Relaxed structures: ZnO/Mg0.125Cd0.125Zn0.75O on ZnO(0001)

Each layer is strained to the substrate's lattice, and an alloy is one quasirandom cell.

A superlattice of the two layers (Cd4Mg3O48Zn41), relaxed in r2SCAN:
96
Lattice="6.456 0 0 -3.228 5.5911 0 0 0 31.7011" pbc="T T T"
O 4.851 0.917 0.581
O 3.217 3.683 0.647
O 0.027 3.685 0.651
O 1.621 0.906 0.892
Zn -1.608 4.585 1.299
Zn 1.623 4.656 1.285
Zn -0.033 1.844 1.352
Zn 3.277 1.842 1.351
O -0.015 1.836 3.309
O 3.249 1.836 3.308
O -1.611 4.609 3.274
O 1.618 4.64 3.254
Zn 1.617 0.891 3.885
Zn 0.01 3.705 3.914
Zn 3.224 3.704 3.915
Zn 4.845 0.892 3.954
O 1.611 0.898 5.861
O 4.839 0.898 5.909
O 0.001 3.7 5.879
O 3.221 3.7 5.879
Zn 0.007 1.834 6.509
Zn 3.215 1.835 6.51
Zn -1.617 4.63 6.507
Zn 1.61 4.624 6.529
O -0.007 1.844 8.475
O 3.212 1.843 8.476
O -1.625 4.639 8.473
O 1.603 4.635 8.492
Zn 1.601 0.909 9.115
Zn 4.83 0.915 9.103
Zn -0.017 3.705 9.114
Zn 3.221 3.704 9.114
O 1.598 0.934 11.081
O 4.828 0.94 11.065
O -0.02 3.73 11.08
O 3.219 3.731 11.08
Zn -0.019 1.866 11.714
Zn 3.217 1.865 11.709
Zn -1.629 4.666 11.726
Zn 1.599 4.669 11.691
O 1.605 4.693 13.65
O -0.018 1.879 13.679
O 3.23 1.878 13.672
O -1.622 4.684 13.701
Zn 4.83 0.943 14.33
Zn 1.61 0.968 14.314
Zn 3.202 3.746 14.289
Zn 0.01 3.751 14.299
O 0.106 3.697 16.246
O 3.104 3.704 16.238
O 4.856 0.949 16.309
O 1.6 1.087 16.27
Mg -0.013 1.905 16.926
Zn 3.245 1.889 16.923
Cd -1.619 4.681 17.046
Zn 1.601 4.691 16.984
O -0.107 1.964 18.875
O 3.346 1.967 18.891
O 1.613 4.684 18.994
O -1.612 4.596 19.202
Zn 4.851 0.968 19.635
Zn 0.033 3.729 19.707
Zn 3.196 3.738 19.705
Cd 1.617 1.06 19.795
O 4.848 0.942 21.626
O 0.016 3.704 21.689
O 3.217 3.707 21.688
O 1.617 0.927 21.951
Zn 1.616 4.673 22.312
Zn -0.037 1.869 22.408
Zn 3.274 1.87 22.4
Zn -1.611 4.604 22.364
O 1.617 4.691 24.278
O -0.035 1.857 24.365
O 3.273 1.858 24.356
O -1.61 4.644 24.351
Zn 1.623 0.948 24.926
Zn 3.201 3.73 24.948
Mg 4.843 0.911 25.006
Zn 0.035 3.734 24.954
O 1.615 1.071 26.901
O 0.126 3.689 26.903
O 3.107 3.695 26.897
O 4.875 0.933 26.964
Mg 0.007 1.892 27.581
Zn 3.257 1.873 27.57
Cd -1.608 4.669 27.691
Zn 1.612 4.684 27.667
O -0.093 1.951 29.532
O 3.358 1.953 29.541
O 1.622 4.669 29.665
O -1.603 4.57 29.85
Zn 4.863 0.955 30.286
Cd 1.631 1.036 30.438
Zn 0.041 3.711 30.377
Zn 3.205 3.718 30.37

A superlattice of the two layers (Cd3Mg2O48Zn43), relaxed in r2SCAN:
96
Lattice="6.456 0 0 -3.228 5.5911 0 0 0 31.7011" pbc="T T T"
O 1.616 4.632 0.624
O -0.013 1.834 0.672
O 3.246 1.835 0.67
O -1.612 4.605 0.654
Zn 1.616 0.89 1.256
Zn 4.844 0.889 1.313
Zn 0.011 3.698 1.298
Zn 3.221 3.698 1.298
O 1.615 0.891 3.24
O 4.843 0.892 3.276
O 0.005 3.691 3.266
O 3.225 3.691 3.266
Zn 0.008 1.823 3.897
Zn 3.222 1.823 3.897
Zn -1.613 4.623 3.897
Zn 1.615 4.62 3.913
O 0 1.83 5.868
O 3.225 1.83 5.868
O -1.615 4.626 5.867
O 1.613 4.625 5.88
Zn 1.613 0.898 6.509
Zn 4.841 0.901 6.507
Zn -0.004 3.692 6.509
Zn 3.23 3.692 6.509
O 1.611 0.917 8.478
O 4.839 0.92 8.477
O -0.006 3.711 8.479
O 3.229 3.711 8.478
Zn -0.002 1.849 9.119
Zn 3.224 1.849 9.119
Zn -1.617 4.647 9.12
Zn 1.611 4.645 9.106
O 0 1.874 11.091
O 3.222 1.874 11.091
O -1.617 4.675 11.092
O 1.611 4.672 11.071
Zn 1.611 0.946 11.747
Zn 4.839 0.938 11.721
Zn 0.003 3.744 11.718
Zn 3.218 3.744 11.719
O 4.84 0.939 13.69
O 1.612 0.956 13.725
O 0.011 3.758 13.687
O 3.211 3.758 13.687
Zn -0.017 1.896 14.321
Zn 3.24 1.896 14.322
Zn -1.617 4.664 14.328
Zn 1.611 4.681 14.374
O -0.11 1.957 16.277
O 3.334 1.957 16.279
O -1.617 4.566 16.284
O 1.61 4.684 16.367
Zn 4.841 0.963 17.005
Zn -0.008 3.755 17.015
Zn 3.23 3.757 17.012
Cd 1.611 0.967 17.091
O 4.841 0.954 18.991
O -0.012 3.739 19.004
O 3.232 3.742 19.001
O 1.608 0.942 19.258
Zn 1.609 4.675 19.639
Zn -0.038 1.898 19.727
Zn 3.259 1.897 19.707
Zn -1.618 4.632 19.739
O 1.612 4.699 21.61
O -0.038 1.876 21.69
O 3.262 1.876 21.674
O -1.615 4.662 21.715
Mg 4.835 0.927 22.328
Zn 1.617 0.972 22.27
Zn 0.034 3.745 22.3
Zn 3.193 3.739 22.293
O 1.609 1.084 24.246
O 3.101 3.702 24.244
O 4.868 0.941 24.296
O 0.12 3.697 24.252
Mg -0.003 1.899 24.931
Zn 3.253 1.879 24.92
Cd -1.614 4.681 25.037
Zn 1.607 4.694 25.011
O -0.101 1.952 26.885
O 3.354 1.953 26.894
O 1.617 4.673 27.016
O -1.609 4.575 27.198
Zn 4.857 0.957 27.651
Zn 0.033 3.716 27.726
Zn 3.201 3.721 27.723
Cd 1.625 1.039 27.795
O 4.846 0.911 29.649
O 0.017 3.685 29.708
O 3.216 3.684 29.705
O 1.617 0.903 29.953
Zn 1.617 4.644 30.349
Zn -0.037 1.844 30.412
Zn 3.272 1.843 30.409
Zn -1.612 4.584 30.379
